Relaxed crystal structures

Ni2CdB (C2/m), relaxed in r2SCAN:
{"group": "C2/m", "cell": {"a": 9.819, "b": 2.909, "c": 6.349, "beta": 93.37}, "sites": [["B", "4i", 0.0944, 0, 0.0428], ["Ni", "4i", 0.5411, 0, 0.8226], ["Ni", "4i", 0.7243, 0, 0.1455], ["Cd", "4i", 0.1306, 0, 0.4659]]}

Ni3PdZn2B2 (Cm), no spin, relaxed in r2SCAN:
{"group": "Cm", "cell": {"a": 9.487, "b": 2.973, "c": 5.973, "beta": 92.77}, "sites": [["B", "2a", 0.0945, 0, 0.0512], ["B", "2a", 0.9004, 0, 0.9498], ["Pd", "2a", 0.5459, 0, 0.7634], ["Ni", "2a", 0.4573, 0, 0.1809], ["Ni", "2a", 0.7256, 0, 0.1482], ["Ni", "2a", 0.2767, 0, 0.8355], ["Zn", "2a", 0.1333, 0, 0.4386], ["Zn", "2a", 0.861, 0, 0.5196]]}

Ni3Bi (I4/mmm), relaxed in r2SCAN:
{"group": "I4/mmm", "cell": {"a": 3.507, "c": 21.295}, "sites": [["Ni", "2a", 0, 0, 0], ["Ni", "2b", 0, 0, 0.5], ["Ni", "8g", 0, 0.5, 0.08], ["Bi", "4e", 0, 0, 0.1743]]}

CeNi2Zn (R-3m), relaxed in r2SCAN:
{"group": "R-3m", "cell": {"a": 5.146, "c": 24.083}, "sites": [["Ce", "3a", 0, 0, 0], ["Ce", "6c", 0, 0, 0.1371], ["Zn", "3b", 0, 0, 0.5], ["Zn", "6c", 0, 0, 0.332], ["Ni", "18h", 0.4993, 0.5007, 0.0828]]}

Ni2ZnB (Cmcm), relaxed in r2SCAN:
{"group": "Cmcm", "cell": {"a": 2.701, "b": 19.728, "c": 2.971}, "sites": [["B", "4c", 0, 0.9757, 0.25], ["Ni", "4c", 0, 0.5581, 0.25], ["Zn", "4c", 0, 0.8567, 0.25], ["Ni", "4c", 0, 0.7154, 0.25]]}

Ni2ZnB (Cmcm), no spin, relaxed in r2SCAN:
{"group": "Cmcm", "cell": {"a": 2.829, "b": 18.558, "c": 3.032}, "sites": [["B", "4c", 0, 0.9721, 0.25], ["Ni", "4c", 0, 0.5552, 0.25], ["Ni", "4c", 0, 0.8647, 0.25], ["Zn", "4c", 0, 0.7052, 0.25]]}

Ni2ZnB (P21/m), relaxed in r2SCAN:
{"group": "P2_1/m", "cell": {"a": 4.107, "b": 2.822, "c": 6.93, "beta": 97.93}, "sites": [["B", "2e", 0.1375, 0.25, 0.0296], ["Ni", "2e", 0.6588, 0.25, 0.1302], ["Ni", "2e", 0.8156, 0.25, 0.7615], ["Zn", "2e", 0.2658, 0.25, 0.5586]]}

Ni3Be2Zn3 (P4/mmm), relaxed in r2SCAN:
{"group": "P4/mmm", "cell": {"a": 2.596, "c": 12.762}, "sites": [["Ni", "1a", 0, 0, 0], ["Be", "2h", 0.5, 0.5, 0.1027], ["Ni", "2g", 0, 0, 0.2033], ["Zn", "2h", 0.5, 0.5, 0.3381], ["Zn", "1b", 0, 0, 0.5]]}

Ni3Sb (I4/mmm), no spin, relaxed in r2SCAN:
{"group": "I4/mmm", "cell": {"a": 3.732, "c": 7.214}, "sites": [["Sb", "2a", 0, 0, 0], ["Ni", "2b", 0, 0, 0.5], ["Ni", "4d", 0, 0.5, 0.25]]}

Ni2ZnB (Amm2), relaxed in r2SCAN:
{"group": "Amm2", "cell": {"a": 2.979, "b": 2.778, "c": 19.041}, "sites": [["B", "2a", 0, 0, 0.974], ["B", "2b", 0.5, 0, 0.0267], ["Ni", "2b", 0.5, 0, 0.4409], ["Ni", "2a", 0, 0, 0.5552], ["Ni", "2b", 0.5, 0, 0.1334], ["Zn", "2a", 0, 0, 0.7046], ["Ni", "2b", 0.5, 0, 0.2793], ["Zn", "2a", 0, 0, 0.8545]]}
